Relaxed structures: BeZn4Te5

In BeZn4Te5, a fraction x of the Zn atoms was replaced by Hg. Every composition used one cell of 10 atoms with 4 of these sites, and the atoms and the lattice relaxed.

BeZn4Te5 (I-4), relaxed in HSE06 (VASP):
{"group": "I-4", "cell": {"a": 9.541, "c": 6.038}, "sites": [["Be", "2a", 0, 0, 0], ["Te", "2d", 0, 0.5, 0.75], ["Te", "8g", 0.093, 0.8102, 0.2327], ["Zn", "8g", 0.1013, 0.2957, 0.5003]]}

BeZn3HgTe5 (P1), relaxed in PBEsol (VASP):
10
Lattice="-4.7811 4.7613 3.0349 4.782 -4.7607 3.0354 4.8023 4.782 -3.0339" pbc="T T T"
Te 2.977 5.667 -1.612
Zn 5.804 1.965 0.001
Zn 1.964 3.844 0.007
Te 1.771 -0.979 1.321
Te 3.957 3.048 1.525
Te 0.098 4.723 1.621
Hg 2.834 0.963 3.031
Zn -0.964 2.784 3.03
Be 4.772 4.79 3.031
Te 0.815 1.88 4.745

BeZn3HgTe5 (P1), relaxed in r2SCAN (VASP):
10
Lattice="-4.817 4.7959 3.061 4.818 -4.7947 3.0606 4.8421 4.8198 -3.059" pbc="T T T"
Te 3 5.713 -1.619
Zn 5.85 1.979 0.001
Zn 1.979 3.872 0.008
Te 1.786 -0.99 1.335
Te 3.989 3.072 1.533
Te 0.102 4.758 1.637
Hg 2.857 0.972 3.055
Zn -0.97 2.808 3.055
Be 4.812 4.829 3.056
Te 0.822 1.899 4.783

BeZn2Hg2Te5 (P1), relaxed in PBEsol (VASP):
10
Lattice="-4.8462 4.8588 3.0781 4.846 -4.861 3.0812 4.8329 4.8477 -3.0815" pbc="T T T"
Te 2.981 5.76 -1.84
Zn 5.787 2.016 -0.015
Hg 2.019 3.883 0.006
Be 0.009 9.665 -0.006
Te 1.759 -0.846 1.532
Te -0.047 4.985 1.541
Te 4.024 2.933 1.725
Zn 2.861 0.983 3.085
Hg -1.022 2.854 3.091
Te 0.94 1.71 4.726

BeZn2Hg2Te5 (P1), relaxed in r2SCAN (VASP):
10
Lattice="-4.8878 4.9033 3.1051 4.888 -4.9052 3.1085 4.8691 4.8864 -3.1081" pbc="T T T"
Te 2.999 5.815 -1.861
Zn 5.822 2.029 -0.015
Hg 2.04 3.923 0.004
Be 0.004 9.749 -0.008
Te 1.772 -0.857 1.55
Te -0.05 5.028 1.554
Te 4.052 2.952 1.742
Zn 2.885 0.981 3.115
Hg -1.029 2.878 3.125
Te 0.954 1.724 4.766

BeZnHg3Te5 (P1), relaxed in PBEsol (VASP):
10
Lattice="-4.9126 4.9595 3.1242 4.9138 -4.9582 3.1239 4.8698 4.9154 -3.1221" pbc="T T T"
Te 3.025 5.693 -1.66
Be 9.751 -0.031 0.01
Hg 5.874 2 0.011
Zn 2.02 3.917 0.015
Te 1.792 -0.882 1.355
Te 0.063 4.895 1.456
Te 3.937 3.182 1.669
Hg 2.834 1.026 3.122
Hg -0.953 2.878 3.112
Te 0.904 1.885 4.977

BeZnHg3Te5 (P1), relaxed in r2SCAN (VASP):
10
Lattice="-4.9568 5.0129 3.1538 4.9579 -5.0109 3.1523 4.9022 4.9563 -3.1507" pbc="T T T"
Te 3.041 5.74 -1.669
Be 9.826 -0.044 0.013
Hg 5.92 2.014 0.018
Zn 2.024 3.95 0.018
Te 1.808 -0.895 1.366
Te 0.06 4.945 1.467
Te 3.959 3.212 1.68
Hg 2.852 1.032 3.147
Hg -0.955 2.907 3.138
Te 0.911 1.903 5.024

BeHg4Te5 (I-4), relaxed in PBEsol (VASP):
{"group": "I-4", "cell": {"a": 9.973, "c": 6.34}, "sites": [["Be", "2a", 0, 0, 0], ["Hg", "8g", 0.1015, 0.2902, 0.5015], ["Te", "2d", 0, 0.5, 0.75], ["Te", "8g", 0.087, 0.817, 0.2177]]}
